Relaxed structures: Im-3m W(110) on P-3m1 Pr2O2S(0001)

8 cells of W(110) on 4 of Pr2O2S(0001), with [3-31] along [1-100]; the film is strained by +1.8% and −3.6% in the plane and +0.8% along its normal. The learned potential PET-MAD placed the film on the substrate, for up to three pairs of terminations. DFT then relaxed up to 6 Å on each side of the interface, with the rest of the substrate held and the rest of the film rigid, and the same atoms of each slab alone.

The interface (O24Pr24S12W48), relaxed in r2SCAN+rVV10:
108
Lattice="0 6.9228 0 -7.9938 0 0 0 0 46.08" pbc="T T F"
O -4.002 2.304 6.871
O -0.005 2.304 6.871
O -6 5.766 6.871
O -2.003 5.766 6.871
Pr -6.001 1.151 7.456
Pr -2.004 1.151 7.456
Pr -4.003 4.613 7.456
Pr -0.006 4.613 7.456
S -4.002 0.001 9.439
S -0.005 0.001 9.439
S -6 3.462 9.439
S -2.003 3.462 9.439
Pr -4.003 2.305 11.407
Pr -0.006 2.305 11.407
Pr -6.002 5.766 11.407
Pr -2.005 5.766 11.407
O -5.995 1.154 12.059
O -1.998 1.154 12.059
O -3.997 4.615 12.059
O 0 4.615 12.059
O -3.997 2.308 13.833
O 0 2.308 13.833
O -5.995 5.769 13.833
O -1.998 5.769 13.833
Pr -5.995 1.154 14.456
Pr -1.998 1.154 14.456
Pr -3.997 4.615 14.456
Pr 0 4.615 14.456
S -3.997 0 16.378
S 0 0 16.378
S -5.995 3.461 16.378
S -1.998 3.461 16.378
Pr -3.997 2.308 18.301
Pr 0 2.308 18.301
Pr -5.995 5.769 18.301
Pr -1.998 5.769 18.301
O -5.995 1.154 18.924
O -1.998 1.154 18.924
O -3.997 4.615 18.924
O 0 4.615 18.924
O -3.997 2.308 20.697
O 0 2.308 20.697
O -5.995 5.769 20.697
O -1.998 5.769 20.697
Pr -6.002 1.154 21.325
Pr -1.996 1.15 21.32
Pr -7.991 4.622 21.327
Pr -4.003 4.609 21.315
S -4.031 0.02 23.236
S -7.982 0.051 23.231
S -2.043 3.431 23.224
S -5.944 3.415 23.31
Pr -6.016 5.735 25.082
Pr -2.119 5.675 25.066
Pr -0.082 2.485 25.178
Pr -3.827 2.254 25.254
O -0.066 4.82 25.679
O -1.71 0.928 25.828
O -4.168 4.592 26.106
O -4.51 0.178 26.653
W -0.182 4.959 27.729
W -1.232 0.654 27.782
W -5.186 4.024 27.902
W -3.283 5.793 27.946
W -6.209 6.693 28.026
W -7.146 2.329 28.074
W -2.182 3.226 28.069
W -4.194 1.55 28.171
W -7.711 0.159 30.204
W -2.684 1.031 30.23
W -0.712 2.803 30.187
W -3.71 3.679 30.225
W -6.707 4.532 30.194
W -1.692 5.418 30.167
W -4.699 6.231 30.209
W -5.719 1.942 30.253
W -1.198 0.634 32.459
W -4.201 1.498 32.464
W -7.209 2.365 32.471
W -2.2 3.24 32.453
W -5.201 4.091 32.464
W -0.202 4.953 32.457
W -3.196 5.819 32.462
W -6.204 6.693 32.462
W -7.699 0.202 34.711
W -2.703 1.068 34.711
W -5.7 1.933 34.711
W -0.704 2.799 34.711
W -3.702 3.664 34.711
W -6.699 4.529 34.711
W -1.703 5.395 34.711
W -4.701 6.26 34.711
W -1.202 0.633 36.954
W -4.199 1.499 36.954
W -7.197 2.364 36.954
W -2.201 3.229 36.954
W -5.199 4.095 36.954
W -0.202 4.96 36.954
W -3.2 5.826 36.954
W -6.198 6.691 36.954
W -7.692 0.197 39.122
W -2.696 1.062 39.122
W -5.694 1.927 39.122
W -0.698 2.793 39.122
W -3.695 3.658 39.122
W -6.693 4.524 39.122
W -1.697 5.389 39.122
W -4.694 6.254 39.122

The strained slab of Im-3m W(110) alone (W48), relaxed in r2SCAN+rVV10:
48
Lattice="0 6.9228 0 -7.9938 0 0 0 0 25.6" pbc="T T F"
W -1.491 0.722 7.236
W -4.488 1.587 7.236
W -7.486 2.452 7.235
W -2.49 3.318 7.236
W -5.488 4.183 7.236
W -0.491 5.048 7.236
W -3.489 5.914 7.236
W -6.487 6.779 7.236
W -7.987 0.29 9.419
W -2.991 1.155 9.419
W -5.989 2.021 9.419
W -0.993 2.886 9.419
W -3.99 3.751 9.419
W -6.988 4.617 9.419
W -1.992 5.482 9.419
W -4.99 6.347 9.419
W -1.493 0.723 11.678
W -4.491 1.588 11.678
W -7.488 2.454 11.678
W -2.492 3.319 11.678
W -5.49 4.184 11.678
W -0.494 5.05 11.678
W -3.491 5.915 11.678
W -6.489 6.78 11.678
W -7.988 0.291 13.928
W -2.992 1.156 13.928
W -5.99 2.021 13.928
W -0.994 2.887 13.928
W -3.991 3.752 13.928
W -6.989 4.617 13.928
W -1.993 5.483 13.928
W -4.991 6.348 13.928
W -1.491 0.722 16.17
W -4.489 1.587 16.17
W -7.487 2.452 16.17
W -2.491 3.318 16.17
W -5.488 4.183 16.17
W -0.492 5.049 16.17
W -3.49 5.914 16.17
W -6.488 6.779 16.17
W -7.982 0.285 18.338
W -2.986 1.15 18.338
W -5.983 2.016 18.338
W -0.987 2.881 18.338
W -3.985 3.746 18.338
W -6.983 4.612 18.338
W -1.986 5.477 18.338
W -4.984 6.343 18.338
